Relaxed structures from a DFT study of Ti(CH3)(NH3)Cl3 adsorbed on N/Ti-terminated TiN(100)

They can include metastable forms and reference structures, such as a clean host or a free molecule. Learned potentials proposed many of the starting structures, and made any amorphous part.

A slab (CCl3H6N49Ti49), relaxed in rev-vdW-DF2 with the first 48 atoms held:
108
Lattice="10.7848 0 0 -4.148 9.9552 0 0 0 25" pbc="T T F"
N 0.01 0 6
Ti 2.084 0.415 6
N 4.158 0.83 6
Ti 6.232 1.244 6
N 8.306 1.659 6
Ti -0.405 2.074 6
N 1.669 2.489 6
Ti 3.743 2.904 6
N 5.817 3.318 6
Ti 7.891 3.733 6
N -0.82 4.148 6
Ti 1.254 4.563 6
N 3.328 4.978 6
Ti 5.402 5.392 6
N 7.476 5.807 6
Ti -1.234 6.222 6
N 0.84 6.637 6
Ti 2.914 7.052 6
N 4.988 7.466 6
Ti 7.062 7.881 6
N -1.649 8.296 6
Ti 0.425 8.711 6
N 2.499 9.126 6
Ti 4.573 9.54 6
Ti 0.01 0 8.115
N 2.084 0.415 8.115
Ti 4.158 0.83 8.115
N 6.232 1.244 8.115
Ti 8.306 1.659 8.115
N -0.405 2.074 8.115
Ti 1.669 2.489 8.115
N 3.743 2.904 8.115
Ti 5.817 3.318 8.115
N 7.891 3.733 8.115
Ti -0.82 4.148 8.115
N 1.254 4.563 8.115
Ti 3.328 4.978 8.115
N 5.402 5.392 8.115
Ti 7.476 5.807 8.115
N -1.234 6.222 8.115
Ti 0.84 6.637 8.115
N 2.914 7.052 8.115
Ti 4.988 7.466 8.115
N 7.062 7.881 8.115
Ti -1.649 8.296 8.115
N 0.425 8.711 8.115
Ti 2.499 9.126 8.115
N 4.573 9.54 8.115
Ti 2.062 0.408 10.215
N 4.16 0.829 10.237
Ti 6.266 1.216 10.228
Ti -0.423 2.047 10.221
N 1.665 2.489 10.239
Ti 3.749 2.899 10.21
N 5.817 3.315 10.238
Ti 7.892 3.711 10.214
N -0.819 4.145 10.238
Ti 1.254 4.562 10.214
N 3.326 4.981 10.239
Ti 5.399 5.414 10.215
N 7.475 5.809 10.238
Ti -1.242 6.226 10.21
N 0.843 6.638 10.238
Ti 2.929 7.083 10.229
Ti 7.027 7.904 10.221
N -1.651 8.296 10.239
Ti 0.449 8.718 10.22
N 8.308 1.649 10.264
N 4.984 7.476 10.264
N 2.512 9.127 10.271
N -4.148 9.954 10.267
Ti 4.574 9.54 10.412
Ti 4.145 0.846 12.217
Ti 1.673 2.504 12.226
Ti 5.803 3.321 12.221
Ti -0.81 4.159 12.224
Ti 3.316 4.966 12.226
Ti 7.49 5.802 12.22
Ti 0.831 6.616 12.222
Ti -1.647 8.284 12.221
N 2.114 0.422 12.327
N 6.204 1.258 12.35
N -0.388 2.101 12.336
N 7.885 3.764 12.326
N 5.407 5.359 12.325
N 7.085 7.865 12.333
N 0.393 8.703 12.334
Ti 0.064 0.015 12.382
Ti 8.296 1.718 12.369
N 3.74 2.905 12.377
N 1.252 4.562 12.38
N -1.235 6.221 12.378
N 2.89 7.025 12.353
Ti 4.999 7.407 12.37
Ti 2.465 9.118 12.402
N 4.578 9.541 12.474
H 1.434 8.957 14.263
Ti 4.53 9.528 14.493
C 2.38 9.091 14.832
Cl 0.293 0.062 14.866
Cl 8.246 1.932 14.852
Cl 5.048 7.186 14.85
H 2.459 8.163 15.424
H 2.151 9.94 15.498
N 4.575 9.509 16.799
H 5.397 8.983 17.108
H 8.806 0.508 17.159
H 3.748 9.079 17.22

A slab (CCl3H6N49Ti49), relaxed in rev-vdW-DF2 with the first 48 atoms held:
108
Lattice="10.7848 0 0 -4.148 9.9552 0 0 0 25" pbc="T T F"
N 0.01 0 6
Ti 2.084 0.415 6
N 4.158 0.83 6
Ti 6.232 1.244 6
N 8.306 1.659 6
Ti -0.405 2.074 6
N 1.669 2.489 6
Ti 3.743 2.904 6
N 5.817 3.318 6
Ti 7.891 3.733 6
N -0.82 4.148 6
Ti 1.254 4.563 6
N 3.328 4.978 6
Ti 5.402 5.392 6
N 7.476 5.807 6
Ti -1.234 6.222 6
N 0.84 6.637 6
Ti 2.914 7.052 6
N 4.988 7.466 6
Ti 7.062 7.881 6
N -1.649 8.296 6
Ti 0.425 8.711 6
N 2.499 9.126 6
Ti 4.573 9.54 6
Ti 0.01 0 8.115
N 2.084 0.415 8.115
Ti 4.158 0.83 8.115
N 6.232 1.244 8.115
Ti 8.306 1.659 8.115
N -0.405 2.074 8.115
Ti 1.669 2.489 8.115
N 3.743 2.904 8.115
Ti 5.817 3.318 8.115
N 7.891 3.733 8.115
Ti -0.82 4.148 8.115
N 1.254 4.563 8.115
Ti 3.328 4.978 8.115
N 5.402 5.392 8.115
Ti 7.476 5.807 8.115
N -1.234 6.222 8.115
Ti 0.84 6.637 8.115
N 2.914 7.052 8.115
Ti 4.988 7.466 8.115
N 7.062 7.881 8.115
Ti -1.649 8.296 8.115
N 0.425 8.711 8.115
Ti 2.499 9.126 8.115
N 4.573 9.54 8.115
N 0.014 0 10.24
Ti 2.106 0.442 10.22
Ti 6.2 1.261 10.224
N 8.307 1.66 10.237
Ti -0.378 2.084 10.221
Ti 7.878 3.73 10.224
N -0.816 4.148 10.242
Ti 1.284 4.541 10.221
Ti 5.386 5.372 10.226
N 7.474 5.806 10.236
Ti -1.228 6.215 10.211
N 0.841 6.636 10.241
Ti 2.917 7.032 10.217
N 4.988 7.464 10.239
Ti 7.061 7.88 10.214
N -1.649 8.3 10.239
Ti 0.424 8.736 10.216
N 2.498 9.127 10.239
Ti 4.565 9.541 10.21
N 4.156 0.839 10.259
N 1.678 2.49 10.26
N 5.806 3.317 10.257
N 3.33 4.97 10.259
Ti 3.733 2.901 10.389
Ti 8.321 1.639 12.215
Ti -0.818 4.159 12.228
Ti 7.485 5.833 12.219
Ti 0.829 6.643 12.224
Ti 4.996 7.475 12.228
Ti -1.655 8.287 12.226
Ti 2.508 9.124 12.224
Ti -4.138 9.941 12.227
N 2.07 0.389 12.339
N 6.259 1.238 12.347
N -0.435 2.065 12.333
Ti 5.842 3.325 12.309
N 1.232 4.579 12.339
N 2.908 7.083 12.327
N 0.43 8.681 12.326
Ti 4.16 0.787 12.37
Ti 1.633 2.478 12.367
N 7.903 3.737 12.385
Ti 3.315 5.02 12.369
N 5.426 5.413 12.35
N -1.234 6.224 12.377
N 7.064 7.881 12.38
N 4.576 9.54 12.377
N 3.744 2.905 12.492
H 6.984 3.559 14.309
Ti 3.722 2.899 14.606
Cl 4.294 0.582 14.839
N 6.088 3.37 14.797
Cl 3.361 5.259 14.839
Cl 1.421 2.438 14.859
H 6.243 2.551 15.396
H 5.909 4.169 15.415
C 4.091 2.975 16.78
H 4.786 2.2 17.141
H 4.441 3.958 17.137
H 3.118 2.785 17.261
